Relaxed structures from a DFT study of Li on Zn's site next to a vacancy of In in InGaZnO4 (P2/m)

They can include metastable forms and reference structures, such as a clean host or a free molecule. Learned potentials proposed many of the starting structures, and made any amorphous part.

A periodic cell (Ga24In23LiO96Zn23, charge -2), relaxed in HSE06:
167
Lattice="-6.6269 -7.6318 8.5523 -6.6422 7.5823 -8.6074 -3.3892 -9.5682 -8.6349" pbc="T T T"
Li -10.058 -1.994 -16.945
O -9.967 -1.878 -14.973
O -13.311 -5.8 -12.831
O -6.73 -5.81 -12.779
O -8.379 -2.888 -12.813
O -10 -5.776 -12.701
O -11.615 -2.895 -12.71
O -9.993 -0.052 -12.697
O -8.302 2.774 -12.717
In -11.664 -4.828 -11.713
In -8.369 -4.808 -11.719
In -6.7 -1.942 -11.685
In -10.001 -1.973 -11.621
In -8.318 0.945 -11.594
O -11.668 -6.755 -10.7
O -5.157 -6.709 -10.66
O -6.734 -3.866 -10.69
O -10.001 -3.871 -10.558
O -8.35 -1.005 -10.645
O -8.433 -6.666 -10.511
Zn -11.663 -6.754 -8.72
Zn -6.68 -3.87 -8.705
Zn -8.322 -0.993 -8.66
Ga -14.976 -6.788 -8.644
Zn -5.006 -6.77 -8.639
Ga -8.375 -6.728 -8.576
Ga -10.021 -3.883 -8.615
Ga -5.03 -0.995 -8.593
Ga -6.685 1.881 -8.587
O -13.363 -7.763 -8.428
O -8.401 -4.839 -8.379
O -10.054 -1.992 -8.419
O -9.967 -7.676 -8.29
O -6.758 -7.692 -8.347
O -11.606 -4.822 -8.346
O -4.984 -4.808 -8.315
O -6.623 -1.938 -8.314
O -8.3 0.965 -8.288
O -6.689 3.747 -8.314
O -15.119 -6.848 -6.602
O -13.369 -9.629 -6.465
O -10.057 -3.887 -6.469
O -3.399 -3.881 -6.493
O -11.664 -0.978 -6.47
O -5.044 -0.998 -6.49
O -6.756 -9.607 -6.427
O -11.617 -6.693 -6.356
O -8.405 -6.739 -6.435
O -4.883 -6.719 -6.43
O -13.252 -3.866 -6.422
O -8.243 -0.962 -6.376
O -6.714 1.825 -6.42
O -8.349 4.691 -6.396
O -9.973 -9.554 -6.343
O -6.592 -3.819 -6.344
O -9.965 1.852 -6.25
O -4.912 4.778 -6.274
Ga -14.984 -10.532 -6.232
Ga -8.36 -10.539 -6.176
Ga -10.006 -7.676 -6.161
Zn -11.674 -10.559 -6.1
Zn -5.036 -10.52 -6.12
Zn -13.331 -7.696 -6.117
Zn -6.681 -7.67 -6.103
Ga -11.649 -4.815 -6.137
Zn -8.331 -4.789 -6.09
Ga -4.983 -4.801 -6.147
Zn -9.966 -1.948 -6.113
Ga -6.625 -1.934 -6.133
Ga -8.318 0.915 -6.136
Zn -6.641 3.778 -6.063
Zn -3.338 -1.94 -6.005
Zn -5.005 0.919 -6.023
Ga -3.359 -7.668 -5.926
O -13.033 -2.078 -4.288
O -8.353 -10.498 -4.22
O -10.008 -7.674 -4.218
O -11.64 -4.823 -4.207
O -5.015 -4.85 -4.225
O -6.659 -1.934 -4.207
O -8.311 0.891 -4.19
O -11.644 -10.527 -4.106
O -13.323 -7.653 -4.129
O -6.622 -7.623 -4.112
O -8.296 -4.789 -4.107
O -9.858 -1.969 -4.129
O -3.511 -2.026 -4.13
O -4.979 0.97 -4.057
O -9.982 -13.445 -4.004
O -11.711 0.917 -3.854
In -8.31 -12.379 -3.15
In -11.541 -1.094 -3.21
In -11.688 -12.444 -3.132
In -10.006 -9.573 -3.085
In -6.657 -9.544 -3.127
In -11.663 -6.709 -3.112
In -8.33 -6.71 -3.135
In -9.97 -3.874 -3.096
In -13.346 -3.792 -3.097
In -6.632 -3.832 -3.128
In -3.295 -3.764 -3.057
In -8.263 -1.01 -3.056
In -9.907 1.86 -3.075
In -6.64 1.866 -3.063
In -5.017 -6.669 -3.02
In -4.904 -0.984 -3.034
In -3.433 1.891 -2.872
O -6.677 -11.438 -2.105
O -8.336 -8.616 -2.117
O -9.992 -5.783 -2.105
O -3.381 -5.72 -2.055
O -11.62 -2.898 -2.074
O -6.658 -0.051 -2.056
O -8.112 -14.185 -1.968
O -9.996 -11.49 -1.989
O -11.66 -8.614 -1.996
O -13.276 -5.76 -1.972
O -6.69 -5.735 -1.982
O -8.3 -2.921 -1.958
O -5.05 -2.932 -2.026
O -9.958 -0.078 -1.968
O -5.016 -8.588 -1.946
O -1.686 -3.129 -1.839
O -3.551 0.099 -1.818
O -9.893 -15.371 -0.401
Zn -6.67 -11.479 -0.112
Zn -8.311 -8.67 -0.143
Zn -10.018 -5.731 -0.138
Ga -6.664 -5.741 -0.07
Zn -3.361 -5.702 -0.081
Zn -11.634 -2.862 -0.094
Zn -5.008 -2.903 -0.067
Zn -6.626 -0.046 -0.081
Ga -10.008 -11.5 -0.041
Ga -5.018 -8.581 0.002
Ga -8.319 -2.914 -0.023
Ga -1.69 -2.86 -0.005
Ga -9.989 -0.078 -0.024
Ga -3.329 -0.049 0.017
O -10.043 -9.608 0.115
O -11.706 -6.739 0.145
O -8.391 -12.476 0.176
O -8.272 -6.682 0.228
O -5.077 -6.697 0.15
O -6.726 -3.896 0.23
O -8.359 -1.042 0.202
O -1.722 -0.997 0.236
O -6.595 -9.533 0.286
O -9.92 -3.812 0.298
O -11.59 -0.95 0.304
O -3.311 -3.799 0.413
O -4.95 -0.987 0.396
O -8.238 -8.603 2.196
Ga -8.328 -6.741 2.198
O -6.729 -5.81 2.204
O -9.912 -5.728 2.2
O -8.334 -2.939 2.206
O -4.958 -2.867 2.367
Zn -8.328 -12.437 2.474
Ga -6.611 -9.554 2.467
Ga -9.944 -3.845 2.469
Ga -3.313 -3.815 2.469
Zn -6.654 -3.881 2.628
Zn -5.045 -6.671 2.691
O -8.582 -6.701 4.26
O -7.583 -7.234 4.892
In -6.508 -5.569 6.004

A periodic cell (Ga24In23LiO96Zn23, charge -1, net moment 1 μB), relaxed in HSE06:
167
Lattice="-6.6269 -7.6318 8.5523 -6.6422 7.5823 -8.6074 -3.3892 -9.5682 -8.6349" pbc="T T T"
Li -9.992 -1.954 -17.08
O -10.006 -1.963 -14.946
O -13.33 -5.796 -12.837
O -6.712 -5.788 -12.801
O -8.368 -2.92 -12.819
O -10 -0.078 -12.819
O -10.034 -5.769 -12.713
O -11.664 -2.93 -12.653
O -8.322 2.824 -12.667
In -11.679 -4.848 -11.657
In -8.355 -4.837 -11.725
In -9.993 -1.969 -11.687
In -6.692 -1.964 -11.698
In -8.327 0.899 -11.694
O -11.713 -6.77 -10.698
O -6.724 -3.874 -10.688
O -8.351 -1.02 -10.683
O -8.368 -6.716 -10.58
O -9.997 -3.882 -10.576
Zn -11.686 -6.743 -8.707
Ga -8.38 -6.706 -8.653
Zn -5.011 -6.726 -8.684
Zn -6.682 -3.862 -8.705
Zn -8.322 -1.015 -8.699
Zn -9.987 1.801 -8.688
Ga -6.847 -9.524 -8.631
Ga -10.015 -3.879 -8.631
Ga -11.658 -1.033 -8.623
Ga -5.035 -1.008 -8.618
Ga -6.669 1.833 -8.615
Ga -8.343 4.575 -8.608
O -13.404 -7.734 -8.459
O -6.773 -7.654 -8.361
O -11.605 -4.807 -8.354
O -8.4 -4.838 -8.407
O -10.036 -2.002 -8.44
O -9.963 -7.642 -8.315
O -4.985 -4.772 -8.293
O -6.623 -1.933 -8.299
O -8.269 0.919 -8.285
O -6.691 3.701 -8.332
O -13.375 -9.607 -6.453
O -6.704 -9.628 -6.531
O -15.009 -6.763 -6.46
O -10.047 -3.89 -6.466
O -11.661 -1.031 -6.514
O -8.364 4.751 -6.504
O -11.604 -6.684 -6.373
O -8.401 -6.733 -6.426
O -13.253 -3.851 -6.418
O -3.395 -3.858 -6.444
O -5.039 -1.017 -6.441
O -6.697 1.824 -6.409
O -9.96 -9.532 -6.338
O -4.971 -6.649 -6.298
O -6.606 -3.809 -6.31
O -8.244 -0.975 -6.325
O -9.897 1.879 -6.312
O -4.925 4.759 -6.284
Ga -14.987 -10.544 -6.241
Ga -8.349 -10.524 -6.169
Ga -3.353 -7.646 -6.185
Zn -11.684 -10.542 -6.103
Zn -13.316 -7.681 -6.095
Ga -9.994 -7.65 -6.147
Zn -6.685 -7.65 -6.089
Ga -11.644 -4.806 -6.138
Zn -8.333 -4.798 -6.063
Ga -4.991 -4.775 -6.118
Zn -9.973 -1.957 -6.068
Ga -6.632 -1.933 -6.106
Ga -8.289 0.905 -6.12
Zn -6.641 3.774 -6.069
Zn -5.025 -10.508 -5.977
Zn -4.986 0.917 -6.03
O -13.109 -2.036 -4.271
O -8.328 -10.514 -4.232
O -10.006 -7.661 -4.207
O -11.65 -4.819 -4.211
O -4.983 -4.765 -4.169
O -3.474 -1.998 -4.179
O -6.624 -1.923 -4.162
O -8.313 0.907 -4.18
O -9.988 -13.352 -4.118
O -11.638 -10.536 -4.117
O -13.276 -7.669 -4.109
O -6.661 -7.666 -4.096
O -8.3 -4.781 -4.075
O -9.924 -1.949 -4.09
O -11.618 0.905 -4.091
O -4.974 0.928 -4.053
In -11.681 -12.458 -3.122
In -8.353 -12.435 -3.106
In -10.002 -9.574 -3.122
In -11.655 -6.703 -3.086
In -8.329 -6.703 -3.091
In -5.006 -6.707 -3.109
In -9.99 -3.856 -3.079
In -13.338 -3.783 -3.099
In -6.649 -3.835 -3.067
In -11.652 -1.036 -3.135
In -8.318 -0.991 -3.066
In -9.973 1.851 -3.076
In -6.637 1.883 -3.069
In -6.685 -9.563 -3.048
In -3.307 -3.854 -2.963
In -4.996 -0.932 -2.954
In -3.272 1.813 -3.048
O -11.693 -14.348 -2.098
O -6.723 -11.495 -2.083
O -8.367 -8.625 -2.098
O -9.999 -5.773 -2.084
O -3.369 -5.803 -2.06
O -11.644 -2.922 -2.068
O -8.37 -14.349 -2.005
O -10.003 -11.472 -1.996
O -11.649 -8.636 -1.995
O -5.005 -8.605 -1.968
O -13.301 -5.768 -1.99
O -6.648 -5.749 -1.974
O -8.305 -2.89 -1.954
O -4.998 -2.884 -2.042
O -9.99 -0.052 -1.967
O -6.713 -0.019 -2.038
O -1.708 -3.045 -1.848
O -3.499 0.057 -1.843
Ga -8.384 -14.358 -0.057
Ga -10.01 -11.5 -0.062
Zn -6.685 -11.476 -0.08
Zn -8.303 -8.598 -0.11
Zn -9.975 -5.754 -0.089
Zn -11.631 -2.866 -0.101
Zn -5.008 -2.887 -0.052
Zn -6.69 -0.007 -0.057
Ga -6.669 -5.754 -0.02
Ga -8.334 -2.896 -0.012
Ga -10.006 -0.05 -0.025
O -8.408 -12.473 0.142
O -11.696 -6.767 0.147
O -1.804 -1.036 0.103
O -10.036 -9.605 0.159
O -6.615 -9.534 0.246
O -5.059 -6.733 0.168
O -6.72 -3.868 0.17
O -8.383 -1.013 0.2
O -9.959 -15.249 0.313
O -8.265 -6.671 0.256
O -9.928 -3.813 0.284
O -11.566 -0.964 0.342
O -3.331 -3.854 0.36
O -5.003 -0.952 0.365
O -6.667 -5.758 2.098
O -8.343 -2.915 2.144
O -8.219 -8.555 2.225
O -9.912 -5.726 2.195
O -4.923 -2.839 2.282
Zn -9.921 -9.537 2.36
Ga -9.943 -3.846 2.449
Zn -8.323 -12.417 2.516
Ga -6.614 -9.54 2.487
Ga -8.272 -6.671 2.487
Zn -4.982 -6.688 2.529
Zn -6.643 -3.835 2.54
Ga -3.313 -3.815 2.468
O -8.268 -6.501 4.339
In -6.673 -5.736 5.472
O -6.485 -7.546 6.724

A periodic cell (Ga24In23LiO96Zn23, charge -3, net moment 1 μB), relaxed in HSE06:
167
Lattice="-6.6269 -7.6318 8.5523 -6.6422 7.5823 -8.6074 -3.3892 -9.5682 -8.6349" pbc="T T T"
Li -10.074 -2.012 -17.095
O -9.961 -1.95 -14.885
O -13.362 -5.821 -12.81
O -6.703 -5.793 -12.787
O -8.339 -2.926 -12.807
O -9.995 -0.051 -12.821
O -10.002 -5.792 -12.698
O -11.659 -2.926 -12.707
O -8.301 2.815 -12.702
In -11.676 -4.846 -11.726
In -8.35 -4.843 -11.709
In -10.002 -1.966 -11.745
In -6.697 -1.956 -11.67
In -8.339 0.928 -11.688
O -11.699 -6.767 -10.71
O -6.726 -3.876 -10.673
O -8.374 -1.007 -10.695
O -8.358 -6.717 -10.566
O -10.002 -3.875 -10.595
Zn -11.669 -6.751 -8.722
Zn -5.016 -6.749 -8.668
Ga -10.014 -3.885 -8.659
Zn -6.691 -3.867 -8.687
Zn -8.337 -0.994 -8.71
Ga -8.358 -6.744 -8.641
Ga -5.039 -0.999 -8.583
Ga -6.687 1.878 -8.612
O -13.388 -7.74 -8.468
O -8.411 -4.858 -8.415
O -11.597 -4.815 -8.355
O -10.043 -2.007 -8.447
O -9.958 -7.666 -8.321
O -6.756 -7.692 -8.336
O -4.996 -4.788 -8.305
O -6.646 -1.928 -8.329
O -8.287 0.945 -8.311
O -6.704 3.746 -8.319
O -13.356 -9.608 -6.455
O -14.995 -6.768 -6.481
O -10.046 -3.885 -6.465
O -3.395 -3.881 -6.492
O -11.663 -1.022 -6.529
O -5.066 -1.005 -6.495
O -6.766 -9.588 -6.388
O -11.598 -6.687 -6.373
O -8.412 -6.728 -6.43
O -13.244 -3.849 -6.436
O -8.261 -0.961 -6.36
O -6.706 1.822 -6.432
O -8.354 4.674 -6.36
O -9.972 -9.537 -6.322
O -4.965 -6.659 -6.312
O -6.615 -3.808 -6.348
O -9.911 1.874 -6.311
O -4.914 4.761 -6.267
Ga -14.974 -10.541 -6.236
Ga -8.354 -10.522 -6.151
Ga -3.344 -7.651 -6.188
Zn -11.674 -10.542 -6.08
Zn -5.042 -10.519 -6.137
Zn -13.309 -7.683 -6.086
Ga -9.993 -7.662 -6.141
Zn -6.689 -7.651 -6.083
Ga -11.64 -4.806 -6.142
Zn -8.337 -4.797 -6.065
Ga -4.996 -4.783 -6.123
Zn -9.98 -1.951 -6.08
Ga -6.646 -1.929 -6.117
Ga -8.301 0.916 -6.131
Zn -6.64 3.771 -6.063
Zn -3.326 -1.921 -6.018
Zn -4.992 0.921 -6.047
O -13.08 -2.042 -4.291
O -8.368 -10.531 -4.195
O -10.009 -7.663 -4.197
O -11.648 -4.821 -4.215
O -5.032 -4.798 -4.198
O -6.687 -1.938 -4.196
O -8.312 0.908 -4.189
O -9.996 -13.359 -4.105
O -11.644 -10.535 -4.091
O -13.281 -7.666 -4.102
O -6.666 -7.637 -4.081
O -8.307 -4.784 -4.078
O -3.544 -2.035 -4.15
O -9.922 -1.945 -4.1
O -11.615 0.902 -4.091
O -4.973 0.95 -4.085
In -11.681 -12.463 -3.098
In -8.358 -12.44 -3.085
In -10.005 -9.577 -3.082
In -6.68 -9.566 -3.104
In -11.659 -6.7 -3.078
In -8.328 -6.703 -3.074
In -5.005 -6.684 -3.103
In -9.991 -3.854 -3.087
In -13.353 -3.774 -3.098
In -6.646 -3.829 -3.076
In -3.309 -3.756 -3.051
In -11.645 -1.037 -3.141
In -8.302 -0.994 -3.072
In -9.967 1.847 -3.071
In -6.617 1.862 -3.059
In -4.916 -0.979 -3.041
In -3.273 1.792 -3.037
O -11.691 -14.36 -2.088
O -6.702 -11.492 -2.1
O -8.353 -8.629 -2.09
O -10.001 -5.767 -2.081
O -3.379 -5.739 -2.093
O -11.639 -2.921 -2.073
O -6.675 -0.051 -2.07
O -8.372 -14.364 -1.995
O -10.01 -11.486 -1.973
O -11.655 -8.624 -1.981
O -5.002 -8.602 -1.987
O -13.297 -5.761 -1.99
O -6.663 -5.74 -1.963
O -8.319 -2.897 -1.954
O -5.05 -2.907 -2.011
O -9.977 -0.058 -1.969
O -1.698 -3.112 -1.844
O -3.56 0.096 -1.831
Zn -6.673 -11.475 -0.104
Zn -8.321 -8.612 -0.087
Zn -9.978 -5.746 -0.083
Zn -3.34 -5.706 -0.122
Zn -11.641 -2.863 -0.1
Zn -5 -2.878 -0.052
Zn -6.627 -0.033 -0.096
Ga -8.381 -14.37 -0.048
Ga -10.014 -11.498 -0.025
Ga -5.014 -8.604 -0.04
Ga -6.67 -5.75 -0.018
Ga -8.331 -2.893 -0.016
Ga -1.702 -2.862 -0.015
Ga -9.99 -0.056 -0.023
Ga -3.34 -0.033 -0.002
O -8.393 -12.479 0.124
O -10.047 -9.605 0.141
O -11.707 -6.739 0.135
O -5.046 -6.718 0.146
O -6.607 -9.532 0.239
O -6.728 -3.866 0.201
O -8.358 -1.011 0.188
O -9.955 -15.268 0.312
O -8.267 -6.671 0.251
O -9.927 -3.804 0.286
O -11.554 -0.964 0.347
O -1.772 -1.016 0.283
O -3.309 -3.804 0.39
O -4.959 -0.954 0.401
O -6.667 -5.767 2.097
O -8.228 -8.563 2.204
O -9.906 -5.721 2.189
O -8.346 -2.91 2.161
O -4.933 -2.844 2.32
Zn -8.317 -12.416 2.497
Ga -6.619 -9.537 2.47
Ga -8.275 -6.684 2.486
Zn -4.979 -6.687 2.526
Ga -9.939 -3.845 2.467
Zn -6.644 -3.839 2.546
Ga -3.312 -3.817 2.474
O -8.261 -6.488 4.332
In -6.672 -5.742 5.479
O -6.465 -7.55 6.72
